Relaxed surfaces of Fe17Ti7Si8 (Fm-3m)

Miller indices refer to the conventional cell with roughly a = 11.3 Å. A slab's termination, or an adsorbate's site, needn't be the most stable one. Unless it was free, the lattice is the bulk crystal's, which may come from another functional.

A (110) slab (51 Fe, 24 Si and 21 Ti atoms, net moment 25.2 μB), relaxed in r2SCAN with the first 32 atoms held:
96
Lattice="7.9648 0 0 0 11.264 0 0 0 24.6754" pbc="T T F"
Fe 0 0 11.332
Ti 3.982 0 11.332
Fe 1.972 1.394 11.332
Fe 5.993 1.394 11.332
Si 0 2.81 11.332
Si 3.982 2.816 11.332
Fe 1.989 4.225 11.332
Fe 5.975 4.225 11.332
Ti 0 5.632 11.332
Ti 3.982 5.632 11.332
Fe 1.989 7.039 11.332
Fe 5.975 7.039 11.332
Si 3.982 8.448 11.332
Si 0 8.453 11.332
Fe 1.972 9.87 11.332
Fe 5.993 9.87 11.332
Si 1.987 0 13.32
Si 5.978 0 13.32
Fe 0 1.394 13.304
Fe 3.982 1.407 13.325
Ti 1.991 2.816 13.324
Ti 5.974 2.816 13.324
Fe 0 4.225 13.322
Fe 3.982 4.238 13.343
Si 1.995 5.632 13.328
Si 5.97 5.632 13.328
Fe 0 7.039 13.322
Fe 3.982 7.026 13.343
Ti 1.991 8.448 13.324
Ti 5.974 8.448 13.324
Fe 0 9.87 13.304
Fe 3.982 9.857 13.325
Ti 0 0 7.229
Ti 3.982 0 7.23
Fe 2.021 4.219 7.196
Fe 5.944 4.219 7.196
Ti 0 5.632 7.245
Fe 2.021 7.045 7.196
Fe 5.944 7.045 7.196
Fe 1.99 1.465 7.324
Fe 5.975 1.465 7.324
Fe 1.99 9.799 7.324
Fe 5.975 9.799 7.324
Si 0 2.805 7.354
Si 3.982 2.796 7.373
Fe 3.982 5.632 7.363
Si 0 8.459 7.354
Si 3.982 8.468 7.373
Si 2.009 0 9.287
Si 5.956 0 9.287
Fe 3.982 1.382 9.33
Ti 1.987 2.822 9.326
Ti 5.978 2.822 9.326
Fe 0 4.249 9.316
Fe 3.982 4.228 9.338
Si 2 5.632 9.328
Si 5.965 5.632 9.328
Fe 0 7.015 9.316
Fe 3.982 7.036 9.338
Ti 1.987 8.442 9.326
Ti 5.978 8.442 9.326
Fe 3.982 9.882 9.33
Fe 0 1.342 9.371
Fe 0 9.922 9.371
Ti 0 0 15.306
Ti 3.982 0 15.304
Fe 1.991 1.436 15.337
Fe 5.974 1.436 15.337
Si 3.982 2.807 15.323
Fe 2.026 4.228 15.335
Fe 5.939 4.228 15.335
Ti 0 5.632 15.309
Fe 3.982 5.632 15.27
Fe 2.026 7.036 15.335
Fe 5.939 7.036 15.335
Si 3.982 8.457 15.323
Fe 1.991 9.828 15.337
Fe 5.974 9.828 15.337
Si 0 2.823 15.351
Si 0 8.441 15.351
Fe 3.982 4.356 17.206
Fe 3.982 6.908 17.206
Si 1.986 0 17.29
Si 5.979 0 17.29
Fe 3.982 1.328 17.304
Fe 0 1.357 17.325
Fe 0 4.279 17.329
Si 1.961 5.632 17.3
Si 6.004 5.632 17.3
Fe 0 6.985 17.329
Fe 0 9.907 17.325
Fe 3.982 9.936 17.304
Ti 2.013 2.819 17.436
Ti 5.952 2.819 17.436
Ti 2.013 8.445 17.436
Ti 5.952 8.445 17.436

A (111) slab (34 Fe, 16 Si and 14 Ti atoms, net moment 24 μB), relaxed in r2SCAN with the first 24 atoms held:
64
Lattice="7.9648 0 0 -3.9824 6.8977 0 0 0 26.8943" pbc="T T F"
Fe 0 2.277 11.407
Fe 3.982 2.299 11.417
Fe -2.011 5.759 11.407
Fe 2.011 5.759 11.407
Si 1.987 1.147 12.224
Si 5.978 1.147 12.224
Si 0 4.598 12.227
Si 3.982 4.603 12.224
Fe 0 0 13.017
Fe 3.982 0.002 13.041
Fe 1.993 3.448 13.041
Fe 5.972 3.448 13.041
Ti 0 2.299 13.853
Ti 3.982 2.299 13.853
Ti -1.991 5.748 13.853
Ti 1.991 5.748 13.853
Fe 1.993 1.151 14.665
Fe 5.972 1.151 14.665
Fe 0 4.598 14.69
Fe 3.982 4.596 14.665
Si 0 0 15.479
Si -1.987 3.451 15.482
Si 1.987 3.451 15.482
Si 0 6.893 15.482
Ti 0 4.598 7.333
Ti 1.877 1.084 7.371
Ti 6.087 1.084 7.371
Ti 3.982 4.73 7.371
Fe 3.982 0.005 8.175
Fe 1.996 3.446 8.175
Fe 5.969 3.446 8.175
Fe 0 0 8.366
Si 0 2.332 8.938
Si 3.982 2.299 8.946
Si -1.963 5.732 8.938
Si 1.963 5.732 8.938
Fe 1.956 1.129 9.763
Fe 6.009 1.129 9.763
Fe 0 4.598 9.758
Fe 3.982 4.639 9.763
Ti 3.982 0.003 10.594
Ti 1.993 3.448 10.594
Ti 5.971 3.448 10.594
Fe 0 0 10.652
Fe 0 2.32 16.298
Fe 3.982 2.299 16.273
Fe -1.973 5.738 16.298
Fe 1.973 5.738 16.298
Ti 1.999 1.154 17.102
Ti 5.965 1.154 17.102
Fe 0 4.598 17.123
Ti 3.982 4.589 17.102
Fe 0 0 17.982
Fe -1.94 3.478 18.139
Fe 1.94 3.478 18.139
Fe 0 6.839 18.139
Si 0 2.209 18.699
Si 3.982 2.299 18.663
Si -2.07 5.793 18.699
Si 2.07 5.793 18.699
Fe 0 4.598 19.393
Fe 2.015 1.163 19.478
Fe 5.95 1.163 19.478
Fe 3.982 4.572 19.478

A (100) slab (34 Fe, 16 Si and 14 Ti atoms, net moment 8 μB), relaxed in r2SCAN with the first 32 atoms held:
64
Lattice="7.9648 0 0 0 7.9648 0 0 0 24.5602" pbc="T T F"
Ti 0 0 10.171
Ti 3.982 0 10.171
Si 1.995 1.995 10.171
Si 5.97 1.995 10.171
Ti 0 3.982 10.171
Fe 3.982 3.982 10.171
Si 1.995 5.97 10.171
Si 5.97 5.97 10.171
Fe 1.989 0 11.578
Fe 5.975 0 11.578
Fe 0 1.989 11.578
Fe 3.982 2.011 11.566
Fe 2.011 3.982 11.566
Fe 5.954 3.982 11.566
Fe 0 5.975 11.578
Fe 3.982 5.954 11.566
Si 0 0 12.993
Si 3.982 0 12.987
Ti 1.991 1.991 12.987
Ti 5.974 1.991 12.987
Si 0 3.982 12.987
Si 3.982 3.982 12.982
Ti 1.991 5.974 12.987
Ti 5.974 5.974 12.987
Fe 1.972 0 14.409
Fe 5.993 0 14.409
Fe 0 1.972 14.409
Fe 3.982 1.993 14.397
Fe 1.993 3.982 14.397
Fe 5.972 3.982 14.397
Fe 0 5.993 14.409
Fe 3.982 5.972 14.397
Ti 1.987 1.987 7.243
Ti 5.978 1.987 7.243
Ti 1.987 5.978 7.243
Ti 5.978 5.978 7.243
Si 0 0 7.384
Si 3.982 0 7.402
Si 0 3.982 7.402
Si 3.982 3.982 7.4
Fe 1.987 0 8.724
Fe 5.977 0 8.724
Fe 0 1.987 8.724
Fe 3.982 2.012 8.73
Fe 2.012 3.982 8.73
Fe 5.953 3.982 8.73
Fe 0 5.977 8.724
Fe 3.982 5.953 8.73
Fe 0 0 15.825
Si 1.986 1.986 15.811
Si 5.979 1.986 15.811
Ti 3.982 3.982 15.82
Si 1.986 5.979 15.811
Si 5.979 5.979 15.811
Ti 3.982 0 15.855
Ti 0 3.982 15.855
Fe 1.841 0 17.379
Fe 6.124 0 17.379
Fe 0 1.841 17.379
Fe 3.982 2.092 17.442
Fe 2.092 3.982 17.442
Fe 5.873 3.982 17.442
Fe 3.982 5.873 17.442
Fe 0 6.124 17.379
